Relaxed structures: amorphous Zr42Hf25Ti25Ta8 oxide

A learned potential made each cell by melting and quenching, and DFT then relaxed it at 0 K.

A cell of the glass, with its volume free (Hf8O68Ta4Ti8Zr13), relaxed in r2SCAN+rVV10:
101
Lattice="10.9032 0 0 0 10.9032 0 0 0 10.9032" pbc="T T T"
Hf 8.383 1.35 0.221
O 1.782 0.204 0.442
Zr 0.962 9.102 0.426
O 3.479 7.886 0.652
O 8.83 3.186 0.805
O 10.585 4.839 1.043
O 10.338 1.157 1.05
O 6.492 1.692 1.183
Zr 8.19 5.083 1.284
O 9.331 6.894 1.293
O 10.205 9.446 1.384
O 1.112 7.303 1.505
O 4.314 0.613 1.637
Ti 4.899 5.127 1.571
Zr 8.153 8.603 1.596
O 8.091 10.82 1.632
Ti 10.865 2.971 1.691
O 6.449 4.439 2.038
O 2.173 9.443 2.118
O 3.579 4.157 2.199
Ta 2.506 0.484 2.283
O 1.729 2.277 2.287
O 6.174 9.292 2.334
Ta 2.927 7.616 2.507
O 4.696 6.679 2.6
Hf 6.266 0.371 2.817
Zr 0.031 6.152 2.752
O 7.297 7.063 2.972
Zr 9.711 0.025 3.052
O 9.755 2.175 3.193
O 0.339 4.161 3.334
O 0.773 0.136 3.357
O 8.951 5.226 3.387
O 2.096 6.09 3.418
O 8.75 9.095 3.631
Zr 2.396 3.953 3.828
O 3.693 8.564 3.904
Hf 5.666 8.066 3.953
O 7.865 0.581 4.081
O 3.076 0.257 4.167
O 5.303 1.613 4.249
O 10.325 7.223 4.299
Ti 8.547 6.998 4.44
Hf 9.332 3.609 4.475
O 5.829 10.064 4.768
O 4.32 3.957 4.872
O 1.551 2.447 4.998
O 7.473 3.315 5.063
Hf 1.192 0.447 5.331
O 10.036 10.646 5.306
O 7.242 8.047 5.41
Ti 4.417 0.362 5.496
Zr 8.042 10.001 5.482
Ti 5.812 2.972 5.563
O 2.022 4.792 5.806
O 4.718 6.967 5.759
O 8.628 5.896 6.016
O 10.282 3.875 6.208
Zr 3.883 5.169 6.5
O 2.918 1.053 6.603
O 5.6 1.406 6.724
O 4.17 9.847 6.743
O 0.097 1.472 6.841
Zr 1.269 3.145 6.934
O 1.199 10.012 6.904
O 5.571 4.163 7.087
O 8.105 0.483 7.186
Zr 4.993 8.067 7.44
O 9.164 9.058 7.367
Ta 9.344 5.028 7.524
Hf 10.249 10.724 7.708
Ti 6.514 0.383 8.04
O 6.542 9.432 7.957
O 2.911 3.842 8.058
O 6.594 6.878 8.182
Zr 2.755 10.569 8.176
O 7.975 4.15 8.287
O 4.187 6.242 8.252
O 0.135 4.495 8.526
Hf 8.077 8.06 8.718
O 9.528 6.547 8.779
O 3.48 8.631 8.808
O 1.717 1.709 8.89
Zr 6.092 4.982 9.079
O 4.468 0.463 9.266
O 0.687 10.214 9.359
O 9.679 0.947 9.463
O 6.941 0.835 9.748
O 5.764 3.131 9.846
Ti 2.34 3.353 9.784
Hf 3.165 6.89 9.923
O 1.114 7.527 9.872
Zr 0.109 5.812 10.167
Ti 0.484 1.093 10.263
O 2.042 5.185 10.287
O 7.437 5.634 10.478
O 7.971 8.787 10.492
Ta 5.12 1.596 10.681
O 4.707 5.59 10.652
O 0.746 2.911 10.797
O 3.508 2.61 10.875

A cell of the glass, with its volume free (Hf9O69Ta2Ti9Zr14), relaxed in r2SCAN+rVV10:
103
Lattice="10.9129 0 0 0 10.9129 0 0 0 10.9129" pbc="T T T"
O 6.693 8.946 -0.001
O 2.004 0.731 0.088
Zr 9.663 5.936 0.195
O 0.227 9.488 0.443
Hf 5.843 1.104 0.625
Ti 1.312 3.517 0.839
O 9.558 0.751 0.931
Hf 2.7 6.716 0.877
O 4.365 10.5 1.017
O 2.819 4.634 1.127
O 8.729 4.246 1.18
O 5.31 4.896 1.157
O 4.665 7.48 1.258
Ti 5.618 9.087 1.362
O 0.193 4.732 1.514
O 7.309 2.22 1.648
O 4.433 2.152 1.654
O 9.868 7.155 1.808
Zr 2.835 0.682 1.993
O 6.602 10.679 1.975
O 1.962 2.511 2.217
Ti 3.953 3.825 2.38
O 1.519 7.252 2.396
Zr 0.102 8.843 2.405
Zr 8.409 0.417 2.626
Zr 5.754 6.254 2.773
O 1.838 10.026 2.915
Hf 7.992 3.811 3.042
O 3.711 5.843 3.149
O 7.6 5.751 3.148
O 6.233 8.32 3.078
O 9.516 9.859 3.12
O 5.739 4.013 3.244
Zr 10.857 5.941 3.191
O 8.985 1.916 3.833
O 9.753 4.449 4.028
O 3.13 0.891 4.246
O 3.679 3.359 4.242
O 10.585 7.683 4.241
O 1.37 5.239 4.542
O 7.213 0.011 4.669
Ti 6.239 9.309 4.674
O 7.165 3.196 4.914
O 4.486 9.428 4.946
Zr 2.485 9.922 4.938
O 5.332 5.854 4.998
Hf 3.13 6.034 5.115
Ta 5.42 3.837 5.206
O 2.175 7.799 5.436
O 1.14 2.583 5.529
O 0.53 9.797 5.523
Zr 8.131 1.546 5.683
Ta 2.894 2.112 5.788
Hf 10.861 4.239 5.773
O 6.818 8.14 5.889
Ti 0.299 7.758 5.988
O 4.975 2.21 6.157
O 3.303 4.342 6.378
O 10.547 6.139 6.384
O 9.219 3.342 6.526
O 2.324 0.295 6.617
O 9.297 0.456 6.87
O 6.305 4.434 6.938
Zr 6.133 6.56 6.885
O 4.068 6.679 7.077
Hf 0.2 10.618 7.359
O 7.035 1.798 7.585
O 0.886 4.186 7.65
O 10.69 8.615 7.607
O 3.313 2.18 7.831
O 7.821 6.205 8.041
Zr 8.173 4.11 8.098
Ti 5.216 2.497 8.205
O 1.897 6.977 8.272
Zr 2.721 4.936 8.398
O 7.52 9.701 8.385
O 0.823 1.425 8.538
O 4.011 9.831 8.47
Ti 8.167 0.427 8.611
Hf 3.721 7.902 8.811
O 9.213 2.304 8.909
O 4.634 4.112 8.857
O 5.723 7.261 8.893
Zr 2.914 0.475 8.994
Ti 0.192 3.09 8.986
O 1.373 9.995 8.981
O 9.846 10.681 9.284
Hf 7.667 7.955 9.421
O 9.708 4.556 9.504
Hf 0.646 8.119 9.541
O 4.824 1.399 9.667
O 6.979 3.664 9.74
O 1.801 3.753 9.872
O 9.579 7.655 9.888
O 3.721 6.052 9.957
O 7.418 0.968 10.247
Zr 5.757 5.354 10.234
O 2.622 8.301 10.492
Ti 0.061 0.274 10.634
O 0.832 6.473 10.729
O 7.49 6.324 10.769
O 10.843 2.475 10.873
Zr 8.691 2.607 10.9

A cell of the glass, with its volume free (Hf8O68Ta4Ti8Zr13), relaxed in r2SCAN+rVV10:
101
Lattice="10.7596 0 0 0 10.7596 0 0 0 10.7596" pbc="T T T"
Ti 8.724 3.492 0.02
Zr 3.742 8.434 0.024
O 4.183 0.762 0.132
O 5.298 4.174 0.184
O 4.077 6.521 0.451
Ti 0.167 7.211 0.463
O 10.532 3.701 0.683
O 1.321 5.648 0.747
Ta 7.401 8.749 0.701
O 2.424 2.586 0.797
Zr 3.406 4.707 1.018
O 5.636 9.3 1.024
O 1.335 10.709 0.95
O 5.777 1.897 1.576
O 9.634 6.377 1.638
O 6.552 6.784 1.612
O 8.059 3.586 1.664
O 3.313 9.163 1.855
Zr 4.647 0.12 2.033
O 0.566 8.126 2.136
O 8.522 8.916 2.217
Hf 0.169 4.884 2.389
Zr 1.454 1.995 2.533
O 2.185 4.306 2.692
O 4.77 4.66 2.736
O 2.927 0.666 2.918
Hf 1.642 9.669 2.917
Zr 6.774 2.915 3.067
O 0.229 0.477 3.168
Ta 9.601 7.642 3.263
O 10.699 3.192 3.391
O 8.056 1.545 3.541
Hf 5.957 6.43 3.576
O 5.658 0.452 3.715
O 7.136 4.842 4.018
O 10.441 6.068 4.032
O 5.329 8.492 4.141
O 7.984 7.195 4.152
Hf 3.534 4.152 4.391
O 10.449 8.964 4.373
Zr 9.389 0.43 4.481
O 2.152 2.455 4.523
O 3.984 6.232 4.457
O 2.501 9.041 4.632
O 5.308 2.94 4.685
Ta 5.922 10.06 5.126
O 1.631 4.751 5.237
O 7.753 10.062 5.23
Ti 0.6 3.165 5.262
O 9.623 2.228 5.451
Ti 3.74 7.689 5.54
Zr 8.062 5.732 5.733
O 0.124 0.084 5.931
O 6.22 6.672 5.856
O 1.931 7.21 6.014
Hf 0.852 8.964 6.158
O 5.064 0.784 6.332
O 9.901 4.676 6.267
O 4.02 4.016 6.405
Ti 0.695 5.872 6.396
O 7.229 3.985 6.549
Ta 5.7 2.69 6.59
O 4.973 9.036 6.584
O 10.263 7.386 6.726
O 2.348 10.125 7.024
O 7.309 1.665 7.099
O 0.782 2.728 7.054
O 4.025 6.822 7.212
Zr 9.033 2.909 7.261
O 7.985 6.534 7.645
Zr 0.932 0.848 7.66
Hf 6.096 7.501 7.775
O 1.562 5.344 7.895
O 9.536 1.046 8.008
O 7.726 9.112 7.953
Zr 4.102 10.395 8.063
Zr 3.839 4.989 8.153
O 0.161 9.329 8.249
O 5.169 3.213 8.4
Hf 9.283 7.818 8.527
Zr 7.781 0.27 8.649
O 2.891 1.471 8.594
O 5.76 0.599 8.914
O 9.856 3.636 9.016
O 5.533 5.938 8.968
O 4.892 8.719 9.092
O 10.387 6.336 9.566
O 2.681 9.958 9.628
O 0.632 0.834 9.667
Hf 0.705 4.632 9.679
O 2.786 4.347 9.779
O 7.654 2.157 9.955
O 7.417 7.52 10.002
Ti 0.763 9.715 10.116
O 7.829 4.968 10.233
Zr 5.644 2.199 10.26
Ti 2.418 1.134 10.351
O 1.685 8.03 10.522
O 9.928 8.664 10.494
O 7.861 10.285 10.559
Ti 6.33 5.778 10.706
